Relaxed point defects in Sn4TeS3 (Pm)

Each is one defect in a periodic cell, named by the atoms that it adds and removes. Nearby atoms may have rearranged, and its site needn't be the most stable one. Unless it was free, the lattice is the bulk crystal's, which may come from another functional.

One S vacancy (S17Sn24Te6, charge +2), loosely relaxed in r2SCAN+rVV10:
47
Lattice="0.0362 -4.0649 -9.3289 0 -12.1947 0 -11.2773 0 -4.6761" pbc="T T T"
Sn -9.752 -8.094 -13.385
Sn -9.79 -12.099 -13.295
Sn -9.743 -4.131 -13.324
S -9.324 -14.202 -11.709
S -9.27 -6.104 -11.651
S -9.323 -10.088 -11.648
Sn -6.884 -14.182 -10.974
Sn -6.81 -10.17 -10.944
Sn -6.743 -6.055 -10.915
Sn -1.373 -10.18 -9.668
Sn -1.353 -6.07 -9.651
S -7.321 -12.195 -9.291
S -7.213 -8.122 -9.307
S -7.252 -3.986 -9.307
S -3.97 -10.218 -9.205
S -3.992 -6.143 -9.227
Sn -9.825 -8.004 -8.98
Sn -9.891 -12.337 -8.836
Sn -9.845 -4.041 -8.758
Sn -4.436 -8.177 -7.639
Sn -4.362 -11.89 -7.258
Sn -4.422 -4.44 -7.324
S -9.564 -10.133 -7.248
Te -1.508 -12.354 -7.083
Te -1.546 -8.15 -7.065
S -9.515 -6.096 -7.124
Te -1.532 -3.99 -7.131
S -9.505 -2.026 -7.048
Sn -6.936 -2.005 -6.565
Sn -7.062 -10.122 -6.482
Sn -7.047 -6.06 -6.495
Sn -1.179 -10.203 -5.087
S -3.935 -10.327 -4.981
S -4.011 -5.997 -4.964
Sn -1.277 -6.048 -5.018
Sn -1.333 -2.045 -4.87
S -7.273 -12.138 -4.785
S -7.288 -8.084 -4.776
S -7.278 -4.029 -4.805
S -4.011 -2.07 -4.753
Sn -4.697 -8.186 -3.442
Sn -4.71 -12.248 -3.242
Sn -4.69 -4.083 -3.201
Te -1.828 -12.19 -2.354
Te -1.796 -8.169 -2.445
Te -1.844 -4.105 -2.324
Sn -0.365 -10.148 -0.894

One S vacancy (S17Sn24Te6, charge -2), relaxed in r2SCAN+rVV10:
47
Lattice="0.0362 -4.0649 -9.3289 0 -12.1947 0 -11.2773 0 -4.6761" pbc="T T T"
S -9.574 -14.178 -11.822
S -9.426 -6.042 -11.779
S -9.503 -10.099 -11.727
Sn -7.02 -14.138 -11.419
Sn -6.918 -10.132 -11.358
Sn -6.862 -6.027 -11.265
Sn -3.875 -14.241 -9.832
Sn -1.201 -6.03 -9.684
S -7.261 -12.159 -9.633
Sn -1.314 -10.276 -9.571
S -7.178 -3.954 -9.591
S -7.151 -8.076 -9.549
S -3.86 -6.14 -9.473
S -3.977 -10.099 -9.449
Sn -9.725 -12.191 -8.763
Sn -9.64 -4.094 -8.8
Sn -9.606 -8.166 -8.718
Sn -4.757 -12.184 -7.979
Sn -4.541 -8.101 -7.865
Sn -4.356 -4.107 -7.842
Te -1.894 -12.325 -7.058
S -9.105 -10.206 -7.113
S -9.166 -6.058 -7.107
S -9.209 -2.038 -7.14
Te -1.689 -8.126 -7.012
Te -1.544 -4.118 -6.991
Sn -6.562 -10.201 -6.255
Sn -6.719 -2.019 -6.299
Sn -6.663 -6.002 -6.249
Sn -1.355 -10.233 -5.125
Sn -1.282 -1.997 -4.928
Sn -1.323 -6.167 -4.836
S -3.864 -2.146 -4.652
S -7.241 -12.207 -4.635
S -3.97 -10.199 -4.64
S -3.893 -6.108 -4.582
S -7.236 -3.993 -4.569
S -7.243 -7.964 -4.504
Sn -9.873 -12.192 -4.186
Sn -9.825 -8.046 -4.163
Sn -9.856 -4.023 -4.099
Sn -4.384 -8.21 -2.956
Sn -4.287 -12.235 -2.944
Sn -4.302 -4.092 -2.931
Te -1.448 -12.124 -2.307
Te -1.442 -4.14 -2.303
Te -1.574 -8.394 -2.119

One S vacancy (S17Sn24Te6, charge +1, atomic moments summing to 0.5 μB), relaxed in r2SCAN+rVV10:
47
Lattice="0.0362 -4.0649 -9.3289 0 -12.1947 0 -11.2773 0 -4.6761" pbc="T T T"
Sn -9.696 -12.089 -13.315
Sn -9.752 -4.112 -13.329
S -9.33 -14.185 -11.717
S -9.378 -10.084 -11.652
S -9.345 -6.095 -11.671
Sn -6.859 -10.108 -10.97
Sn -6.84 -6.063 -10.952
Sn -6.893 -14.177 -10.94
Sn -1.325 -10.174 -9.691
Sn -1.302 -6.052 -9.646
S -3.95 -10.191 -9.381
S -7.366 -12.16 -9.312
S -7.254 -8.084 -9.29
S -7.268 -3.994 -9.286
S -3.937 -6.173 -9.248
Sn -9.949 -12.25 -8.758
Sn -9.86 -8.077 -8.842
Sn -9.861 -4.04 -8.718
Sn -4.467 -12.341 -7.952
Sn -4.405 -8.253 -7.698
Sn -4.402 -4.38 -7.453
Te -1.657 -12.283 -7.096
S -9.466 -10.135 -7.131
S -9.466 -6.096 -7.086
Te -1.508 -4.003 -7.097
Te -1.556 -8.161 -7.05
S -9.514 -1.99 -7.024
Sn -6.968 -6.07 -6.474
Sn -6.952 -2.009 -6.5
Sn -6.781 -10.222 -6.436
Sn -1.4 -10.214 -5.055
Sn -1.31 -6.069 -5
S -4.001 -6.02 -4.889
Sn -1.364 -1.982 -4.947
S -4.088 -10.196 -4.836
S -7.202 -8.074 -4.751
S -7.291 -4.044 -4.785
S -4.007 -2.055 -4.766
S -7.254 -12.185 -4.725
Sn -9.821 -4.046 -4.081
Sn -4.7 -8.153 -3.28
Sn -4.718 -12.231 -3.226
Sn -4.572 -4.079 -3.162
Te -1.721 -8.144 -2.434
Te -1.72 -4.064 -2.364
Te -1.821 -12.154 -2.3
Sn -0.364 -10.11 -0.833

One S vacancy (S17Sn24Te6, charge -1, atomic moments summing to 0.6 μB), loosely relaxed in r2SCAN+rVV10:
47
Lattice="0.0362 -4.0649 -9.3289 0 -12.1947 0 -11.2773 0 -4.6761" pbc="T T T"
S -9.515 -14.177 -11.802
S -9.428 -6.046 -11.77
S -9.517 -10.102 -11.743
Sn -6.986 -14.176 -11.326
Sn -6.953 -10.096 -11.348
Sn -6.879 -6.035 -11.258
Sn -3.665 -14.15 -9.776
Sn -1.178 -6.048 -9.715
S -7.276 -12.122 -9.637
Sn -1.32 -10.28 -9.552
S -3.996 -10.069 -9.482
S -7.178 -8.079 -9.546
S -3.849 -6.132 -9.5
S -7.156 -3.986 -9.543
Sn -9.628 -4.094 -8.765
Sn -9.738 -12.189 -8.724
Sn -9.63 -8.175 -8.696
Sn -4.84 -12.121 -8.09
Sn -4.562 -8.085 -7.889
Sn -4.304 -4.115 -7.917
Te -1.935 -12.378 -7.111
S -9.121 -10.198 -7.079
S -9.16 -6.083 -7.079
S -9.197 -2.028 -7.115
Te -1.723 -8.147 -7.045
Te -1.523 -4.145 -6.973
Sn -6.705 -1.989 -6.284
Sn -6.616 -10.15 -6.219
Sn -6.678 -5.982 -6.248
Sn -1.403 -10.274 -5.175
Sn -1.312 -6.197 -4.868
Sn -1.268 -1.989 -4.927
S -3.986 -10.202 -4.663
S -7.21 -12.18 -4.591
S -3.911 -6.123 -4.608
S -7.234 -3.985 -4.564
S -3.87 -2.131 -4.634
S -7.235 -7.966 -4.538
Sn -9.858 -12.182 -4.16
Sn -9.843 -8.065 -4.147
Sn -9.855 -4.014 -4.109
Sn -4.256 -12.267 -2.968
Sn -4.407 -8.169 -3.01
Sn -4.316 -4.096 -2.922
Te -1.42 -12.146 -2.341
Te -1.453 -4.179 -2.321
Te -1.605 -8.458 -2.044

One Te vacancy (S18Sn24Te5, charge +2), loosely relaxed in r2SCAN+rVV10:
47
Lattice="0.0362 -4.0649 -9.3289 0 -12.1947 0 -11.2773 0 -4.6761" pbc="T T T"
Sn -9.785 -4.099 -13.391
S -9.373 -10.164 -11.786
S -9.427 -14.218 -11.747
S -9.381 -6.107 -11.73
Sn -6.926 -14.223 -11.108
Sn -6.862 -10.128 -11.145
Sn -6.896 -6.085 -11.034
Sn -1.26 -10.144 -9.725
S -7.251 -12.19 -9.46
S -3.909 -10.166 -9.53
S -3.929 -14.328 -9.446
Sn -1.318 -14.133 -9.383
S -7.203 -8.107 -9.377
Sn -1.414 -6.168 -9.398
S -3.991 -6.08 -9.429
S -7.261 -4.019 -9.372
Sn -9.767 -12.171 -8.734
Sn -9.766 -8.137 -8.726
Sn -9.805 -4.054 -8.729
Sn -4.581 -12.216 -7.933
Sn -4.471 -8.199 -7.861
Sn -4.535 -4.077 -7.76
Te -1.681 -12.201 -7.177
Te -1.491 -8.123 -7.067
S -9.386 -6.095 -7.066
S -9.411 -1.986 -7.065
S -9.366 -10.163 -7.046
Te -1.641 -4.103 -6.913
Sn -6.893 -2.045 -6.477
Sn -6.847 -10.098 -6.447
Sn -6.864 -6.084 -6.427
Sn -1.304 -14.142 -5.026
Sn -1.425 -10.188 -4.937
S -4.033 -10.172 -4.778
Sn -1.331 -6.08 -4.839
S -7.213 -4.037 -4.764
S -3.946 -2.031 -4.784
S -7.174 -12.167 -4.75
S -7.228 -8.113 -4.725
S -3.928 -6.157 -4.675
Sn -9.758 -8.131 -4.135
Sn -9.753 -4.078 -4.121
Sn -4.86 -12.245 -3.321
Sn -4.49 -8.173 -3.06
Sn -4.48 -4.067 -3.125
Te -1.602 -3.952 -2.373
Te -1.599 -8.317 -2.341

One Te vacancy (S18Sn24Te5, charge -2), relaxed in r2SCAN+rVV10:
47
Lattice="0.0362 -4.0649 -9.3289 0 -12.1947 0 -11.2773 0 -4.6761" pbc="T T T"
Sn -9.836 -12.216 -13.406
Sn -10.063 -8.05 -13.276
Sn -10.002 -4.101 -13.336
S -9.459 -14.21 -11.695
S -9.452 -10.208 -11.689
S -9.455 -6.074 -11.615
Sn -6.837 -14.262 -11.27
Sn -6.845 -5.986 -11.253
Sn -6.9 -10.122 -11.205
Sn -1.303 -10.102 -9.705
Sn -1.393 -5.852 -9.646
S -3.929 -14.413 -9.501
S -7.167 -12.212 -9.514
S -7.133 -8.073 -9.473
S -7.194 -4.005 -9.474
S -3.945 -10.16 -9.438
S -3.996 -6.142 -9.329
Sn -9.663 -12.139 -8.791
Sn -9.664 -8.131 -8.807
Sn -9.731 -4.054 -8.828
Sn -4.538 -12.303 -7.921
Sn -4.587 -8.187 -7.792
Sn -4.564 -4.082 -7.795
Te -1.698 -12.213 -7.148
S -9.227 -10.122 -7.11
S -9.334 -6.076 -7.141
S -9.359 -1.996 -7.124
Te -1.655 -4.064 -6.992
Te -1.638 -8.126 -6.92
Sn -6.754 -10.192 -6.251
Sn -6.87 -6.049 -6.302
Sn -6.914 -1.999 -6.254
Sn -1.293 -14.127 -5.067
Sn -1.492 -10.253 -4.961
Sn -1.327 -6.072 -4.813
S -3.961 -6.058 -4.657
S -7.394 -12.191 -4.584
S -4.06 -10.135 -4.629
S -7.278 -8.103 -4.643
S -7.37 -4.035 -4.648
S -3.853 -1.906 -4.623
Sn -4.416 -3.986 -3.07
Sn -4.355 -8.081 -2.973
Sn -4.117 -12.125 -2.813
Te -1.498 -8.118 -2.367
Te -1.598 -3.912 -2.34
Sn -1.66 -11.198 -1.382

One Te vacancy (S18Sn24Te5, charge +1, atomic moments summing to 0.5 μB), loosely relaxed in r2SCAN+rVV10:
47
Lattice="0.0362 -4.0649 -9.3289 0 -12.1947 0 -11.2773 0 -4.6761" pbc="T T T"
Sn -9.759 -4.101 -13.326
S -9.365 -10.169 -11.772
S -9.408 -14.214 -11.705
S -9.36 -6.12 -11.694
Sn -6.905 -14.207 -11.084
Sn -6.851 -10.131 -11.136
Sn -6.869 -6.09 -11.016
Sn -1.427 -14.498 -9.668
Sn -1.263 -10.155 -9.736
Sn -1.478 -5.803 -9.628
S -4.019 -14.36 -9.452
S -3.894 -10.167 -9.494
S -7.207 -12.179 -9.437
S -7.187 -8.112 -9.367
S -4.047 -6.063 -9.397
S -7.26 -4.024 -9.363
Sn -9.745 -12.159 -8.73
Sn -9.761 -8.152 -8.719
Sn -9.807 -4.052 -8.724
Sn -4.522 -12.227 -7.897
Sn -4.429 -8.179 -7.833
Sn -4.582 -4.084 -7.735
Te -1.634 -12.303 -7.253
Te -1.485 -8.074 -7.14
S -9.382 -6.092 -7.07
S -9.405 -1.981 -7.057
S -9.35 -10.167 -7.027
Te -1.672 -4.052 -6.864
Sn -6.818 -10.081 -6.418
Sn -6.869 -6.091 -6.393
Sn -6.893 -2.044 -6.446
Sn -1.438 -10.226 -5.073
Sn -1.36 -14.074 -4.984
Sn -1.3 -6.116 -4.901
S -4.054 -10.179 -4.8
S -3.98 -2.01 -4.762
S -7.175 -12.165 -4.714
S -7.217 -8.102 -4.683
S -3.903 -6.159 -4.664
S -7.218 -4.038 -4.741
Sn -9.784 -8.146 -4.121
Sn -9.787 -4.086 -4.113
Sn -4.844 -12.218 -3.292
Sn -4.452 -8.179 -3.063
Sn -4.454 -4.074 -3.105
Te -1.58 -8.333 -2.323
Te -1.614 -3.921 -2.324

One Sn vacancy (S18Sn23Te6, charge -2), relaxed in r2SCAN+rVV10:
47
Lattice="0.0362 -4.0649 -9.3289 0 -12.1947 0 -11.2773 0 -4.6761" pbc="T T T"
S -9.422 -10.172 -11.792
S -9.395 -6.077 -11.787
S -9.307 -14.221 -11.728
Sn -6.906 -10.142 -11.114
Sn -6.882 -6.08 -11.101
Sn -6.653 -14.198 -10.955
Sn -1.279 -10.276 -9.729
Sn -1.32 -5.922 -9.691
S -4.204 -14.24 -9.385
S -7.278 -12.107 -9.369
S -3.923 -10.243 -9.435
S -7.27 -8.106 -9.427
S -3.949 -6.067 -9.441
S -7.256 -4.093 -9.375
Sn -9.837 -12.18 -8.763
Sn -9.814 -4.088 -8.811
Sn -9.883 -8.152 -8.715
Sn -4.471 -8.164 -7.873
Sn -4.541 -12.271 -7.785
Sn -4.458 -4.034 -7.768
Te -1.667 -12.328 -7.091
S -9.389 -10.16 -7.073
Te -1.627 -8.115 -7.107
S -9.414 -6.08 -7.085
Te -1.588 -4.005 -7.069
S -9.421 -2.04 -7.128
Sn -6.853 -10.134 -6.414
Sn -6.873 -6.077 -6.433
Sn -6.91 -2.006 -6.432
Sn -1.328 -10.19 -5.144
Sn -1.395 -6.105 -4.927
S -7.265 -12.176 -4.759
S -3.953 -10.168 -4.758
Sn -1.323 -1.943 -4.831
S -7.257 -8.083 -4.723
S -4.013 -6.144 -4.694
S -7.281 -4.044 -4.742
S -3.96 -2.076 -4.704
Sn -9.841 -12.144 -4.081
Sn -9.817 -8.203 -4.098
Sn -9.859 -4.069 -4.134
Sn -4.421 -12.212 -3.092
Sn -4.51 -4.102 -3.077
Sn -4.34 -8.193 -3.038
Te -1.63 -12.053 -2.349
Te -1.517 -8.312 -2.332
Te -1.667 -4.077 -2.334

One Sn vacancy (S18Sn23Te6, charge -1, atomic moments summing to 0.6 μB), relaxed in r2SCAN+rVV10:
47
Lattice="0.0362 -4.0649 -9.3289 0 -12.1947 0 -11.2773 0 -4.6761" pbc="T T T"
Sn -9.779 -16.205 -13.397
S -9.41 -10.176 -11.785
S -9.383 -6.073 -11.772
S -9.28 -14.224 -11.714
Sn -6.899 -10.151 -11.114
Sn -6.877 -6.071 -11.099
Sn -6.659 -14.205 -10.955
Sn -1.309 -10.277 -9.737
Sn -1.341 -5.924 -9.7
S -3.957 -6.063 -9.461
S -4.139 -14.24 -9.409
S -7.239 -12.114 -9.363
S -3.929 -10.228 -9.435
S -7.227 -8.108 -9.426
S -7.232 -4.086 -9.365
Sn -9.79 -12.185 -8.772
Sn -9.789 -4.082 -8.811
Sn -9.802 -8.163 -8.749
Sn -4.477 -8.148 -7.864
Sn -4.536 -12.279 -7.803
Sn -4.491 -4.021 -7.803
S -9.372 -10.16 -7.091
Te -1.621 -8.097 -7.066
S -9.402 -6.088 -7.096
S -9.404 -2.043 -7.123
Te -1.654 -12.346 -7.046
Te -1.58 -4.033 -7.012
Sn -6.845 -10.135 -6.42
Sn -6.878 -6.064 -6.434
Sn -6.902 -2.004 -6.422
Sn -1.321 -10.188 -5.129
Sn -1.53 -6.118 -4.88
S -7.251 -12.174 -4.758
S -3.962 -10.171 -4.765
Sn -1.43 -1.965 -4.811
S -7.237 -8.079 -4.731
S -4.1 -6.128 -4.683
S -7.272 -4.036 -4.732
S -4.027 -2.087 -4.681
Sn -9.791 -8.206 -4.091
Sn -9.834 -4.062 -4.119
Sn -4.456 -12.192 -3.091
Sn -4.421 -8.21 -3.06
Sn -4.531 -4.093 -3.027
Te -1.613 -12.091 -2.409
Te -1.528 -8.253 -2.44
Te -1.622 -4.091 -2.37

One interstitial S atom (S19Sn24Te6, charge -2), loosely relaxed in r2SCAN+rVV10:
49
Lattice="0.0362 -4.0649 -9.3289 0 -12.1947 0 -11.2773 0 -4.6761" pbc="T T T"
Sn -9.658 -12.226 -13.32
Sn -9.86 -4.099 -13.337
S -9.161 -14.313 -11.742
S -9.351 -10.074 -11.665
S -9.204 -6.06 -11.734
Sn -6.681 -6.131 -10.862
Sn -6.667 -14.303 -10.762
Sn -6.955 -10.071 -10.729
Sn -1.215 -14.291 -9.709
Sn -1.21 -6.016 -9.706
Sn -1.185 -10.153 -9.53
S -3.823 -10.045 -9.369
S -3.831 -14.336 -9.28
S -3.814 -6.159 -9.284
S -7.308 -4.154 -9.065
S -7.466 -11.884 -8.961
S -7.417 -8.207 -8.91
Sn -9.872 -4.162 -8.738
Sn -10.125 -12.097 -8.561
Sn -9.984 -8.091 -8.566
Sn -4.489 -12.206 -7.915
Sn -4.279 -8.138 -7.598
Sn -4.294 -4.136 -7.61
S -9.587 -2.103 -7.099
Te -1.399 -8.103 -7.037
Te -1.406 -4.158 -7.007
Te -1.649 -12.204 -6.934
S -9.532 -6.062 -6.91
S -9.704 -10.055 -6.826
Sn -7.104 -10.084 -6.757
Sn -7.074 -2.072 -6.691
Sn -6.947 -6.07 -6.476
S -7.525 -12.232 -5.085
Sn -1.273 -10.089 -4.925
Sn -1.304 -6.111 -4.878
S -3.747 -2.539 -4.868
Sn -1.21 -2.081 -4.938
Sn -4.843 -12.247 -4.763
S -3.85 -9.752 -4.835
S -7.205 -3.976 -4.819
S -7.248 -8.05 -4.743
S -3.961 -6.136 -4.621
Sn -9.692 -4.007 -4.072
Sn -4.645 -8.108 -3.065
Sn -4.416 -4.142 -2.977
Te -1.761 -12.217 -2.453
S -5.331 -12.221 -2.36
Te -1.55 -4.111 -2.311
Te -1.75 -8.12 -2.241

One interstitial S atom (S19Sn24Te6, charge -1, atomic moments summing to 0.7 μB), relaxed in r2SCAN+rVV10:
49
Lattice="0.0362 -4.0649 -9.3289 0 -12.1947 0 -11.2773 0 -4.6761" pbc="T T T"
Sn -9.657 -12.21 -13.333
Sn -9.804 -4.096 -13.305
S -9.179 -14.283 -11.74
S -9.333 -10.092 -11.657
S -9.195 -6.048 -11.702
Sn -6.646 -6.081 -10.809
Sn -6.682 -14.217 -10.75
Sn -6.935 -10.119 -10.731
Sn -1.255 -14.273 -9.728
Sn -1.314 -6.036 -9.741
Sn -1.188 -10.158 -9.614
S -3.83 -10.154 -9.275
S -3.896 -6.16 -9.26
S -3.889 -14.246 -9.24
S -7.333 -4.089 -9.081
S -7.422 -8.22 -8.982
S -7.383 -11.924 -8.912
Sn -9.896 -4.14 -8.7
Sn -9.985 -8.111 -8.566
Sn -10.067 -12.125 -8.522
Sn -4.328 -12.202 -7.75
Sn -4.281 -8.174 -7.554
Sn -4.33 -4.12 -7.595
Te -1.499 -12.235 -6.958
Te -1.39 -8.114 -7.03
Te -1.428 -4.159 -7.025
S -9.589 -2.1 -7.023
S -9.562 -6.06 -6.916
S -9.661 -10.071 -6.818
Sn -7.066 -10.063 -6.769
Sn -7.053 -2.075 -6.706
Sn -6.971 -6.061 -6.498
S -7.385 -12.22 -5.051
Sn -1.189 -10.105 -4.958
S -3.846 -9.835 -4.967
Sn -1.303 -6.111 -4.893
S -3.807 -2.458 -4.917
Sn -1.192 -2.105 -4.931
S -7.231 -8.02 -4.758
S -7.2 -3.985 -4.82
S -3.987 -6.164 -4.727
Sn -4.822 -12.237 -4.626
Sn -9.698 -3.996 -4.03
Sn -4.718 -8.16 -3.19
Sn -4.651 -4.169 -3.139
Te -1.722 -12.216 -2.476
S -5.206 -12.14 -2.254
Te -1.803 -8.141 -2.294
Te -1.754 -4.121 -2.326

One interstitial Te atom (S18Sn24Te7, charge -2), relaxed in r2SCAN+rVV10:
49
Lattice="0.0362 -4.0649 -9.3289 0 -12.1947 0 -11.2773 0 -4.6761" pbc="T T T"
Sn -9.81 -12.191 -13.315
Sn -9.833 -8.074 -13.329
Sn -8.467 -4.042 -12.434
S -9.344 -10.11 -11.721
S -9.331 -6.415 -11.465
S -9.417 -13.758 -11.323
Sn -6.798 -10.156 -11.005
Sn -6.65 -14.182 -10.769
Sn -6.484 -6.13 -10.801
Sn -1.404 -10.128 -9.728
Sn -1.34 -14.324 -9.541
Sn -1.199 -5.996 -9.537
S -4.002 -10.172 -9.355
S -4.202 -14.263 -9.339
S -7.156 -8.185 -9.299
S -4.165 -6.124 -9.345
S -7.216 -12.017 -9.171
S -7.213 -4.128 -9.196
Sn -9.797 -8.044 -9.081
Sn -9.843 -12.236 -9.027
Sn -9.841 -4.183 -9.034
Sn -4.486 -12.215 -7.665
Sn -4.509 -8.172 -7.679
Sn -4.556 -4.109 -7.667
S -9.54 -2.2 -7.436
S -9.565 -9.881 -7.29
S -9.595 -6.089 -7.258
Te -1.698 -4.142 -7.052
Te -1.61 -12.194 -7.023
Te -1.639 -8.173 -6.998
Sn -7.096 -10.012 -6.767
Sn -7.043 -2.16 -6.78
Sn -7.093 -6.072 -6.553
S -6.893 -12.21 -5.202
Te -10.323 -12.152 -5.145
Sn -1.387 -2.029 -4.956
S -4.021 -10.167 -4.856
S -7.375 -4.005 -4.892
S -4.035 -2.095 -4.883
Sn -1.377 -10.164 -4.84
S -7.344 -8.077 -4.81
S -4.117 -6.163 -4.81
Sn -1.45 -6.163 -4.807
Sn -4.798 -12.222 -3.382
Sn -4.674 -4.102 -3.266
Sn -4.727 -8.206 -3.243
Te -1.966 -12.233 -2.384
Te -1.893 -8.172 -2.392
Te -1.846 -4.051 -2.427

One interstitial Sn atom (S18Sn25Te6, charge +4), relaxed in r2SCAN+rVV10:
49
Lattice="0.0362 -4.0649 -9.3289 0 -12.1947 0 -11.2773 0 -4.6761" pbc="T T T"
Sn -9.758 -12.128 -13.388
Sn -9.753 -8.213 -13.263
Sn -9.932 -3.955 -13.154
S -9.345 -14.087 -11.611
S -9.325 -10.178 -11.616
S -9.447 -6.108 -11.643
Sn -6.857 -14.193 -11.03
Sn -6.784 -10.097 -10.981
Sn -6.987 -6.141 -11.037
Sn -4.046 -4.425 -10.563
Sn -1.392 -10.065 -9.66
Sn -1.209 -14.153 -9.628
S -7.153 -12.191 -9.369
S -7.214 -4.062 -9.375
S -4.043 -10.136 -9.333
S -7.258 -8.075 -9.32
S -3.869 -14.491 -9.202
Sn -9.736 -12.106 -8.985
S -3.501 -6.18 -8.923
Sn -9.797 -4.183 -8.828
Sn -9.85 -8.141 -8.727
Sn -4.54 -12.142 -7.76
Sn -4.529 -8.272 -7.575
Sn -4.237 -4.245 -7.154
S -9.434 -2.01 -7.237
Te -1.63 -12.213 -7.13
S -9.478 -10.213 -7.092
S -9.464 -6.101 -7.051
Te -1.64 -8.021 -7.024
Te -1.361 -4.15 -6.852
Sn -7.01 -10.11 -6.545
Sn -6.958 -6.08 -6.483
Sn -6.904 -2.157 -6.484
S -4.107 -10.032 -5.058
Sn -1.237 -14.131 -5.013
Sn -1.449 -10.113 -5.025
S -3.983 -2.073 -4.883
S -7.269 -12.214 -4.797
S -7.267 -8.111 -4.806
Sn -1.256 -6.124 -4.738
S -3.963 -6.032 -4.747
S -7.282 -4.056 -4.705
Sn -4.925 -12.111 -3.918
Sn -4.773 -8.074 -3.252
Sn -4.657 -4.052 -3.156
Te -1.58 -12.121 -2.48
Te -1.711 -4.009 -2.433
Te -1.884 -8.176 -2.305
Sn -0.195 -2.06 -0.912

One interstitial Sn atom (S18Sn25Te6, charge +2), loosely relaxed in r2SCAN+rVV10:
49
Lattice="0.0362 -4.0649 -9.3289 0 -12.1947 0 -11.2773 0 -4.6761" pbc="T T T"
Sn -9.903 -12.049 -13.226
Sn -9.855 -4.211 -13.25
S -9.599 -14.213 -11.669
S -9.269 -10.058 -11.625
S -9.238 -6.16 -11.621
Sn -7.137 -14.197 -11.052
Sn -6.746 -10.154 -10.934
Sn -6.69 -6.044 -10.902
Sn -1.386 -10.131 -9.583
Sn -1.418 -6.086 -9.649
S -7.318 -12.204 -9.319
S -3.981 -10.236 -9.291
S -7.175 -8.114 -9.319
S -4.012 -6.093 -9.287
S -7.3 -3.964 -9.311
Sn -9.801 -7.994 -9.034
Sn -9.911 -12.278 -8.86
Sn -9.896 -4.073 -8.754
S -3.423 -14.281 -8.661
Sn -4.429 -8.182 -7.671
Sn -4.347 -12.125 -7.493
Sn -4.378 -4.216 -7.448
S -9.498 -10.11 -7.295
Te -1.551 -8.136 -7.067
S -9.515 -6.113 -7.142
S -9.56 -2.019 -7.083
Te -1.453 -4.166 -6.952
Te -1.464 -12.232 -6.923
Sn -7.012 -2.045 -6.674
Sn -6.974 -10.132 -6.553
Sn -7.007 -6.047 -6.598
S -4.043 -10.175 -4.982
Sn -1.306 -10.123 -4.994
S -7.352 -12.146 -4.863
S -7.369 -8.094 -4.86
Sn -1.387 -6.136 -4.867
S -4.094 -6.04 -4.938
S -7.277 -4.027 -4.875
S -3.998 -2.166 -4.944
Sn -1.329 -2.088 -4.891
Sn -9.758 -4.049 -4.06
Sn -4.963 -12.329 -3.613
Sn -5.027 -8.049 -3.603
Sn -4.751 -4.082 -3.285
Te -1.724 -12.2 -2.4
Te -1.709 -8.151 -2.322
Te -1.874 -4.12 -2.348
Sn -3.831 -10.152 -1.722
Sn -0.175 -10.17 -0.9

One interstitial Sn atom (S18Sn25Te6, charge +3, atomic moments summing to 0.6 μB), loosely relaxed in r2SCAN+rVV10:
49
Lattice="0.0362 -4.0649 -9.3289 0 -12.1947 0 -11.2773 0 -4.6761" pbc="T T T"
Sn -9.84 -12.052 -13.23
Sn -9.814 -4.198 -13.247
S -9.558 -14.216 -11.664
S -9.229 -10.061 -11.641
S -9.197 -6.152 -11.633
Sn -7.107 -14.22 -11.038
Sn -6.735 -10.152 -10.908
Sn -6.68 -6.032 -10.867
Sn -1.449 -6.091 -9.677
Sn -1.398 -10.136 -9.62
S -7.292 -12.224 -9.322
S -3.969 -10.247 -9.275
S -7.176 -8.101 -9.301
S -4.024 -6.088 -9.274
S -7.309 -3.967 -9.278
Sn -9.793 -7.995 -9.057
Sn -9.874 -12.32 -8.888
S -3.331 -14.275 -8.673
Sn -9.902 -4.093 -8.743
Sn -4.405 -8.184 -7.656
Sn -4.324 -12.145 -7.481
Sn -4.363 -4.191 -7.443
S -9.492 -10.129 -7.349
S -9.532 -6.136 -7.137
S -9.567 -2.035 -7.086
Te -1.504 -8.111 -7.016
Te -1.44 -12.202 -6.887
Te -1.45 -4.178 -6.904
Sn -7.02 -2.047 -6.701
Sn -6.98 -10.147 -6.577
Sn -7.027 -6.059 -6.622
S -4.092 -10.176 -4.997
Sn -1.427 -10.109 -4.981
S -4.133 -6.02 -4.962
S -7.344 -12.154 -4.878
S -7.358 -8.11 -4.878
S -7.271 -4.026 -4.906
S -4.042 -2.138 -4.948
Sn -1.381 -2.09 -4.859
Sn -1.472 -6.139 -4.827
Sn -9.728 -4.046 -4.066
Sn -5.004 -12.327 -3.598
Sn -5.042 -8.028 -3.596
Sn -4.833 -4.064 -3.308
Te -1.711 -12.162 -2.394
Te -1.704 -8.167 -2.357
Te -1.938 -4.111 -2.345
Sn -3.84 -10.15 -1.71
Sn -0.11 -10.159 -0.911
